Relaxed structures from a DFT study of Sc at the Σ3 (112)[1-10] symmetric tilt grain boundary in bcc Mo

They can include metastable forms and reference structures, such as a clean host or a free molecule. Learned potentials proposed many of the starting structures, and made any amorphous part.

A periodic cell (119 Mo and 1 Sc atoms), relaxed in r2SCAN with the first 18 atoms held:
120
Lattice="8.9117 0 0 4.4559 8.186 0 0 0 25.8702" pbc="T T T"
Mo 2.228 0.467 0
Mo 6.684 0.467 0
Mo 2.228 3.196 0
Mo 6.684 3.196 0
Mo 6.684 5.924 0
Mo 11.14 5.924 0
Mo 4.456 2.271 1.358
Mo 8.912 2.271 1.358
Mo 4.456 5 1.358
Mo 8.912 5 1.358
Mo 4.456 7.728 1.358
Mo 8.912 7.728 1.358
Mo 4.456 2.271 24.513
Mo 8.912 2.271 24.513
Mo 4.456 5 24.513
Mo 8.912 5 24.513
Mo 4.456 7.728 24.513
Mo 8.912 7.728 24.513
Mo 2.227 1.371 2.609
Mo 6.683 1.371 2.609
Mo 6.682 4.1 2.608
Mo 11.139 4.099 2.608
Mo 6.683 6.829 2.609
Mo 11.139 6.829 2.608
Mo 4.454 0.447 3.893
Mo 8.909 0.447 3.892
Mo 4.454 3.174 3.893
Mo 8.91 3.174 3.893
Mo 4.453 5.902 3.893
Mo 8.909 5.902 3.892
Mo 2.224 2.267 5.174
Mo 6.68 2.27 5.173
Mo 6.68 4.997 5.172
Mo 11.136 5 5.172
Mo 6.68 7.723 5.171
Mo 11.135 7.726 5.173
Mo 4.451 1.363 6.463
Mo 8.909 1.363 6.463
Mo 4.451 4.091 6.46
Mo 8.909 4.091 6.46
Mo 4.456 6.825 6.459
Mo 8.905 6.825 6.459
Mo 6.68 0.456 7.747
Mo 2.224 3.189 7.743
Mo 11.136 5.912 7.749
Mo 2.224 0.461 7.759
Mo 6.68 3.184 7.754
Mo 6.68 5.91 7.757
Mo 4.457 2.28 9.028
Mo 8.898 2.28 9.028
Mo 4.444 5.014 9.018
Mo 8.912 5.013 9.018
Mo 4.445 7.731 9.031
Mo 8.912 7.732 9.031
Mo 2.219 1.342 10.283
Mo 6.676 1.34 10.316
Mo 2.22 4.075 10.314
Mo 6.676 4.075 10.327
Mo 6.676 6.797 10.316
Mo 11.132 6.813 10.309
Mo 4.444 0.446 11.575
Mo 8.905 0.446 11.575
Mo 4.484 3.2 11.553
Mo 8.865 3.202 11.553
Mo 4.441 5.911 11.569
Mo 8.909 5.911 11.569
Sc 2.218 2.228 12.936
Mo 6.673 2.245 12.937
Mo 6.673 4.997 12.938
Mo 11.128 5.051 12.937
Mo 6.672 7.626 12.938
Mo 11.129 7.715 12.938
Mo 4.443 0.44 14.297
Mo 8.904 0.441 14.297
Mo 4.483 3.195 14.319
Mo 8.864 3.194 14.318
Mo 4.439 5.904 14.302
Mo 8.907 5.905 14.302
Mo 6.675 4.072 15.545
Mo 2.218 1.338 15.59
Mo 6.675 1.336 15.556
Mo 2.219 4.072 15.558
Mo 6.675 6.793 15.557
Mo 11.131 6.809 15.564
Mo 4.457 2.276 16.845
Mo 8.898 2.276 16.845
Mo 4.444 7.727 16.842
Mo 8.911 7.728 16.841
Mo 4.443 5.01 16.854
Mo 8.912 5.009 16.854
Mo 2.223 0.457 18.113
Mo 6.678 0.451 18.125
Mo 2.223 3.185 18.128
Mo 6.679 3.18 18.117
Mo 6.679 5.906 18.115
Mo 11.134 5.907 18.122
Mo 4.451 1.36 19.409
Mo 8.908 1.36 19.409
Mo 4.451 4.088 19.412
Mo 8.908 4.088 19.412
Mo 4.455 6.823 19.413
Mo 8.904 6.822 19.412
Mo 2.224 2.265 20.698
Mo 6.68 2.269 20.699
Mo 6.68 4.996 20.699
Mo 11.136 4.999 20.7
Mo 6.68 7.722 20.701
Mo 11.136 7.724 20.699
Mo 4.453 0.445 21.978
Mo 8.908 0.445 21.979
Mo 4.453 3.173 21.977
Mo 8.909 3.173 21.978
Mo 4.453 5.9 21.979
Mo 8.908 5.9 21.98
Mo 2.227 1.37 23.262
Mo 6.683 1.369 23.262
Mo 6.683 4.098 23.263
Mo 11.139 4.098 23.262
Mo 6.683 6.828 23.262
Mo 11.139 6.827 23.263

A periodic cell (119 Mo and 1 Sc atoms), relaxed in r2SCAN with the first 18 atoms held:
120
Lattice="8.9117 0 0 4.4559 8.186 0 0 0 25.8702" pbc="T T T"
Mo 2.228 0.467 0
Mo 6.684 0.467 0
Mo 2.228 3.196 0
Mo 6.684 3.196 0
Mo 6.684 5.924 0
Mo 11.14 5.924 0
Mo 4.456 2.271 1.358
Mo 8.912 2.271 1.358
Mo 4.456 5 1.358
Mo 8.912 5 1.358
Mo 4.456 7.728 1.358
Mo 8.912 7.728 1.358
Mo 4.456 2.271 24.513
Mo 8.912 2.271 24.513
Mo 4.456 5 24.513
Mo 8.912 5 24.513
Mo 4.456 7.728 24.513
Mo 8.912 7.728 24.513
Mo 2.227 1.376 2.61
Mo 6.684 1.376 2.61
Mo 6.683 4.104 2.607
Mo 11.138 4.104 2.608
Mo 6.683 6.834 2.608
Mo 11.14 6.834 2.608
Mo 4.454 0.455 3.894
Mo 8.91 0.453 3.899
Mo 4.454 3.183 3.895
Mo 8.909 3.186 3.893
Mo 4.453 5.909 3.893
Mo 8.909 5.91 3.896
Mo 2.223 2.281 5.173
Mo 6.681 2.281 5.173
Mo 6.677 5.015 5.174
Mo 11.139 5.015 5.173
Mo 6.68 7.738 5.177
Mo 11.136 7.738 5.178
Mo 4.452 1.377 6.466
Mo 8.908 1.384 6.452
Mo 4.452 4.104 6.47
Mo 8.908 4.104 6.463
Mo 4.453 6.843 6.475
Mo 8.908 6.836 6.459
Mo 2.218 3.211 7.742
Mo 6.686 3.211 7.742
Mo 2.232 0.476 7.75
Mo 6.673 0.476 7.75
Mo 6.686 5.926 7.751
Mo 11.13 5.926 7.751
Mo 4.451 2.296 9.043
Mo 8.907 2.292 9.044
Mo 4.451 5.02 9.035
Mo 8.906 5.041 9.022
Mo 4.45 7.74 9
Mo 8.907 7.743 9.031
Mo 2.261 1.397 10.298
Mo 6.636 1.397 10.298
Mo 6.675 4.104 10.314
Mo 11.134 4.104 10.315
Mo 6.661 6.837 10.332
Mo 11.147 6.836 10.333
Mo 4.447 0.488 11.574
Sc 8.903 0.548 11.63
Mo 4.447 3.239 11.581
Mo 8.902 3.312 11.567
Mo 4.447 5.893 11.579
Mo 8.903 5.934 11.556
Mo 2.231 2.25 12.952
Mo 6.661 2.251 12.951
Mo 6.674 4.983 12.957
Mo 11.128 4.983 12.957
Mo 6.747 7.693 12.975
Mo 11.056 7.694 12.974
Mo 4.446 0.419 14.311
Mo 4.445 3.146 14.291
Mo 8.902 3.124 14.285
Mo 4.445 5.891 14.296
Mo 8.902 5.863 14.301
Mo 8.902 0.399 14.363
Mo 2.226 1.33 15.566
Mo 6.667 1.33 15.565
Mo 2.219 4.056 15.559
Mo 6.675 4.055 15.558
Mo 6.686 6.772 15.567
Mo 11.12 6.773 15.567
Mo 4.449 2.252 16.838
Mo 8.905 2.26 16.843
Mo 4.449 4.98 16.84
Mo 8.905 4.973 16.844
Mo 4.449 7.715 16.831
Mo 8.906 7.705 16.847
Mo 2.223 0.436 18.124
Mo 6.678 0.436 18.125
Mo 2.223 3.164 18.124
Mo 6.678 3.163 18.123
Mo 6.674 5.894 18.121
Mo 11.139 5.894 18.121
Mo 4.451 1.346 19.411
Mo 8.907 1.343 19.409
Mo 4.451 4.073 19.409
Mo 8.907 4.076 19.41
Mo 4.451 6.801 19.416
Mo 8.907 6.801 19.41
Mo 2.223 2.257 20.7
Mo 6.679 2.257 20.699
Mo 6.68 4.984 20.703
Mo 11.134 4.984 20.703
Mo 6.679 7.714 20.702
Mo 11.135 7.714 20.702
Mo 4.452 0.437 21.977
Mo 8.908 0.439 21.98
Mo 4.453 3.165 21.978
Mo 8.908 3.163 21.977
Mo 4.453 5.894 21.976
Mo 8.908 5.894 21.978
Mo 2.227 1.366 23.263
Mo 6.683 1.366 23.263
Mo 6.683 4.095 23.261
Mo 11.139 4.095 23.261
Mo 6.682 6.824 23.262
Mo 11.139 6.824 23.262

A periodic cell (119 Mo and 1 Sc atoms), relaxed in r2SCAN with the first 18 atoms held:
120
Lattice="8.9117 0 0 4.4559 8.186 0 0 0 25.8702" pbc="T T T"
Mo 2.228 0.467 0
Mo 6.684 0.467 0
Mo 2.228 3.196 0
Mo 6.684 3.196 0
Mo 6.684 5.924 0
Mo 11.14 5.924 0
Mo 4.456 2.271 1.358
Mo 8.912 2.271 1.358
Mo 4.456 5 1.358
Mo 8.912 5 1.358
Mo 4.456 7.728 1.358
Mo 8.912 7.728 1.358
Mo 4.456 2.271 24.513
Mo 8.912 2.271 24.513
Mo 4.456 5 24.513
Mo 8.912 5 24.513
Mo 4.456 7.728 24.513
Mo 8.912 7.728 24.513
Mo 2.227 1.365 2.612
Mo 6.683 1.368 2.609
Mo 6.684 4.096 2.609
Mo 11.139 4.099 2.609
Mo 6.683 6.822 2.607
Mo 11.139 6.824 2.611
Mo 4.453 0.44 3.896
Mo 8.911 0.44 3.896
Mo 4.452 3.168 3.892
Mo 8.911 3.169 3.893
Mo 4.457 5.902 3.893
Mo 8.907 5.901 3.893
Mo 2.224 2.264 5.162
Mo 6.68 2.258 5.178
Mo 6.68 4.985 5.181
Mo 11.136 4.985 5.172
Mo 6.681 7.721 5.186
Mo 11.136 7.716 5.172
Mo 4.461 1.352 6.461
Mo 8.9 1.352 6.461
Mo 4.446 4.085 6.454
Mo 8.914 4.085 6.454
Mo 4.446 6.801 6.46
Mo 8.915 6.801 6.46
Mo 2.224 0.426 7.702
Mo 11.136 5.902 7.747
Mo 6.681 0.422 7.75
Mo 2.225 3.163 7.758
Mo 6.68 3.167 7.763
Mo 6.68 5.888 7.754
Mo 4.496 2.275 9.011
Mo 8.861 2.275 9.012
Mo 4.45 4.986 9.03
Mo 8.907 4.986 9.03
Mo 4.454 7.714 9.041
Mo 8.902 7.715 9.04
Sc 2.22 1.322 10.335
Mo 6.676 1.333 10.324
Mo 6.677 4.077 10.335
Mo 11.132 4.101 10.316
Mo 6.677 6.737 10.321
Mo 11.132 6.767 10.314
Mo 4.495 0.409 11.609
Mo 8.855 0.408 11.608
Mo 4.446 3.165 11.58
Mo 8.905 3.164 11.58
Mo 4.447 5.888 11.587
Mo 8.903 5.889 11.586
Mo 11.129 4.989 12.943
Mo 6.673 7.723 12.946
Mo 11.13 7.719 12.922
Mo 2.218 2.285 12.988
Mo 6.674 2.274 12.952
Mo 6.673 4.989 12.953
Mo 4.443 0.481 14.315
Mo 8.905 0.482 14.315
Mo 4.451 3.207 14.31
Mo 8.897 3.208 14.31
Mo 4.444 5.933 14.301
Mo 8.903 5.933 14.301
Mo 2.22 1.372 15.569
Mo 6.675 1.367 15.551
Mo 6.675 4.099 15.557
Mo 11.131 4.103 15.559
Mo 6.676 6.832 15.551
Mo 11.131 6.83 15.552
Mo 4.45 2.299 16.844
Mo 8.905 2.3 16.844
Mo 4.45 5.028 16.842
Mo 8.905 5.027 16.842
Mo 4.45 7.754 16.84
Mo 8.906 7.754 16.84
Mo 2.223 0.47 18.119
Mo 6.679 0.469 18.119
Mo 2.223 3.199 18.122
Mo 6.679 3.197 18.119
Mo 6.679 5.927 18.119
Mo 11.135 5.927 18.121
Mo 4.451 1.374 19.411
Mo 8.907 1.374 19.411
Mo 4.452 4.104 19.41
Mo 8.907 4.105 19.411
Mo 4.452 6.832 19.411
Mo 8.907 6.832 19.41
Mo 2.224 2.279 20.698
Mo 6.68 2.279 20.698
Mo 6.68 5.007 20.698
Mo 11.135 5.008 20.699
Mo 6.68 7.736 20.699
Mo 11.135 7.736 20.698
Mo 4.453 0.453 21.977
Mo 8.909 0.453 21.977
Mo 4.453 3.181 21.977
Mo 8.909 3.181 21.977
Mo 4.453 5.91 21.976
Mo 8.909 5.91 21.976
Mo 2.227 1.374 23.262
Mo 6.683 1.375 23.261
Mo 6.683 4.103 23.262
Mo 11.139 4.103 23.262
Mo 6.683 6.831 23.262
Mo 11.139 6.832 23.262

A slab (119 Mo and 1 Sc atoms), relaxed in r2SCAN with the first 18 atoms held:
120
Lattice="8.9117 0 0 4.4559 8.186 0 0 0 37.14" pbc="T T F"
Mo 4.454 2.361 16.59
Mo 8.91 2.361 16.59
Mo 4.454 5.09 16.59
Mo 8.91 5.09 16.59
Mo 4.454 7.818 16.59
Mo 8.91 7.818 16.59
Mo 2.226 0.507 17.919
Mo 6.682 0.507 17.919
Mo 2.226 3.236 17.919
Mo 6.682 3.236 17.919
Mo 6.682 5.965 17.919
Mo 11.138 5.965 17.919
Mo 4.454 2.205 19.281
Mo 8.91 2.205 19.281
Mo 4.454 4.934 19.281
Mo 8.91 4.934 19.281
Mo 4.454 7.663 19.281
Mo 8.91 7.663 19.281
Mo 4.453 0.483 6.511
Mo 8.908 0.483 6.511
Mo 4.452 3.211 6.511
Mo 8.909 3.211 6.511
Mo 4.453 5.94 6.511
Mo 8.908 5.94 6.511
Mo 2.225 1.407 7.586
Mo 6.68 1.407 7.586
Mo 6.681 4.136 7.586
Mo 11.136 4.136 7.586
Mo 6.68 6.864 7.586
Mo 11.136 6.864 7.586
Mo 4.454 2.392 8.879
Mo 8.91 2.392 8.879
Mo 4.454 5.121 8.879
Mo 8.91 5.121 8.879
Mo 4.454 7.849 8.879
Mo 8.91 7.849 8.879
Mo 2.227 0.547 10.158
Mo 6.683 0.547 10.158
Mo 2.227 3.275 10.158
Mo 6.682 3.276 10.158
Mo 6.683 6.004 10.158
Mo 11.138 6.004 10.158
Mo 4.455 1.45 11.486
Mo 8.911 1.45 11.486
Mo 4.455 4.179 11.486
Mo 8.91 4.179 11.486
Mo 4.455 6.908 11.486
Mo 8.911 6.908 11.486
Mo 2.226 2.341 12.752
Mo 6.682 2.341 12.752
Mo 6.682 5.07 12.752
Mo 11.138 5.07 12.752
Mo 6.682 7.798 12.752
Mo 11.138 7.799 12.752
Mo 4.455 0.536 14.034
Mo 8.91 0.536 14.034
Mo 4.455 3.264 14.034
Mo 8.91 3.264 14.034
Mo 4.455 5.993 14.035
Mo 8.911 5.993 14.035
Mo 2.226 1.451 15.311
Mo 6.683 1.451 15.311
Mo 6.682 4.18 15.311
Mo 11.138 4.18 15.311
Mo 6.683 6.909 15.311
Mo 11.138 6.908 15.311
Mo 2.226 1.326 20.532
Mo 6.682 1.325 20.534
Mo 2.226 4.052 20.534
Mo 6.682 4.054 20.531
Mo 6.682 6.785 20.536
Mo 11.138 6.783 20.533
Mo 4.455 0.4 21.828
Mo 8.91 0.4 21.828
Mo 4.454 3.127 21.831
Mo 8.911 3.126 21.831
Mo 4.453 5.854 21.828
Mo 8.911 5.854 21.828
Mo 2.226 2.222 23.109
Mo 6.683 2.229 23.101
Mo 6.683 4.956 23.103
Mo 11.139 4.958 23.103
Mo 6.682 7.681 23.099
Mo 11.138 7.682 23.105
Mo 4.452 1.306 24.4
Mo 8.914 1.306 24.401
Mo 4.452 4.033 24.394
Mo 8.915 4.034 24.395
Mo 4.46 6.772 24.394
Mo 8.907 6.771 24.394
Mo 2.228 0.417 25.69
Mo 6.683 0.41 25.652
Mo 2.227 3.142 25.662
Mo 6.683 3.132 25.662
Mo 6.683 5.863 25.663
Mo 11.139 5.858 25.67
Mo 4.453 2.235 26.98
Mo 8.912 2.235 26.979
Mo 4.442 4.966 26.971
Mo 8.922 4.967 26.97
Mo 4.449 7.686 26.981
Mo 8.916 7.687 26.981
Mo 2.226 1.339 28.254
Mo 6.683 1.339 28.254
Mo 2.227 4.043 28.318
Mo 6.683 4.074 28.253
Mo 6.683 6.781 28.261
Mo 11.139 6.828 28.252
Mo 4.501 3.131 29.522
Mo 8.863 3.132 29.523
Mo 4.425 5.842 29.541
Mo 8.941 5.843 29.541
Mo 4.405 0.387 29.553
Mo 8.96 0.387 29.553
Mo 6.683 2.144 30.634
Mo 6.682 4.883 30.626
Mo 11.138 5.019 30.631
Mo 6.683 7.5 30.63
Mo 11.14 7.697 30.626
Sc 2.226 2.134 31.019

A slab (120 Mo and 1 Sc atoms), relaxed in r2SCAN with the first 18 atoms held:
121
Lattice="8.9117 0 0 4.4559 8.186 0 0 0 37.14" pbc="T T F"
Mo 4.454 2.361 16.59
Mo 8.91 2.361 16.59
Mo 4.454 5.09 16.59
Mo 8.91 5.09 16.59
Mo 4.454 7.818 16.59
Mo 8.91 7.818 16.59
Mo 2.226 0.507 17.919
Mo 6.682 0.507 17.919
Mo 2.226 3.236 17.919
Mo 6.682 3.236 17.919
Mo 6.682 5.965 17.919
Mo 11.138 5.965 17.919
Mo 4.454 2.205 19.281
Mo 8.91 2.205 19.281
Mo 4.454 4.934 19.281
Mo 8.91 4.934 19.281
Mo 4.454 7.663 19.281
Mo 8.91 7.663 19.281
Mo 4.452 0.482 6.511
Mo 8.908 0.482 6.511
Mo 4.452 3.211 6.511
Mo 8.908 3.211 6.511
Mo 4.452 5.939 6.511
Mo 8.908 5.939 6.511
Mo 2.224 1.407 7.586
Mo 6.68 1.407 7.585
Mo 6.68 4.135 7.586
Mo 11.136 4.135 7.585
Mo 6.68 6.864 7.586
Mo 11.136 6.864 7.586
Mo 4.454 2.392 8.878
Mo 8.91 2.392 8.879
Mo 4.454 5.121 8.879
Mo 8.91 5.121 8.879
Mo 4.454 7.849 8.878
Mo 8.91 7.849 8.878
Mo 2.226 0.546 10.158
Mo 6.682 0.546 10.158
Mo 2.226 3.275 10.158
Mo 6.682 3.275 10.158
Mo 6.682 6.004 10.158
Mo 11.138 6.004 10.158
Mo 4.454 1.45 11.486
Mo 8.91 1.45 11.486
Mo 4.454 4.179 11.486
Mo 8.91 4.179 11.486
Mo 4.454 6.908 11.486
Mo 8.91 6.907 11.486
Mo 2.226 2.341 12.752
Mo 6.682 2.341 12.752
Mo 6.682 5.07 12.752
Mo 11.138 5.07 12.752
Mo 6.682 7.798 12.752
Mo 11.138 7.798 12.752
Mo 4.454 0.536 14.034
Mo 8.91 0.536 14.034
Mo 4.454 3.264 14.035
Mo 8.91 3.264 14.035
Mo 4.454 5.993 14.034
Mo 8.91 5.993 14.034
Mo 2.226 1.451 15.311
Mo 6.682 1.451 15.311
Mo 6.682 4.18 15.311
Mo 11.138 4.18 15.311
Mo 6.682 6.909 15.311
Mo 11.138 6.909 15.311
Mo 2.227 1.325 20.532
Mo 6.682 1.325 20.533
Mo 2.227 4.055 20.534
Mo 6.681 4.056 20.534
Mo 6.682 6.784 20.532
Mo 11.138 6.783 20.532
Mo 4.454 0.398 21.829
Mo 8.909 0.396 21.829
Mo 4.454 3.125 21.83
Mo 8.91 3.124 21.829
Mo 4.454 5.856 21.829
Mo 8.91 5.856 21.829
Mo 2.225 2.227 23.102
Mo 6.683 2.228 23.102
Mo 6.682 4.954 23.096
Mo 11.138 4.955 23.096
Mo 6.681 7.685 23.104
Mo 11.14 7.685 23.104
Mo 4.455 1.303 24.398
Mo 8.911 1.308 24.4
Mo 4.455 4.034 24.397
Mo 8.91 4.036 24.395
Mo 4.454 6.761 24.397
Mo 8.91 6.764 24.397
Mo 2.226 0.409 25.662
Mo 6.682 0.41 25.662
Mo 2.227 3.139 25.661
Mo 6.683 3.139 25.66
Mo 6.687 5.867 25.67
Mo 11.134 5.866 25.67
Mo 4.454 2.228 26.983
Mo 8.91 2.24 26.977
Mo 4.454 4.96 26.985
Mo 8.91 4.959 26.983
Mo 4.454 7.688 26.981
Mo 8.91 7.682 26.99
Mo 2.229 1.344 28.248
Mo 6.679 1.345 28.248
Mo 2.226 4.084 28.264
Mo 6.682 4.083 28.264
Mo 6.687 6.795 28.257
Mo 11.133 6.795 28.258
Mo 8.909 0.358 29.528
Mo 4.453 3.096 29.548
Mo 4.452 0.342 29.559
Mo 8.908 3.112 29.588
Mo 4.453 5.817 29.553
Mo 8.908 5.828 29.564
Mo 2.254 2.177 30.652
Mo 6.651 2.176 30.652
Mo 6.678 4.906 30.653
Mo 11.139 4.905 30.654
Mo 6.655 7.657 30.66
Mo 11.164 7.656 30.659
Sc 8.909 1.432 32.103
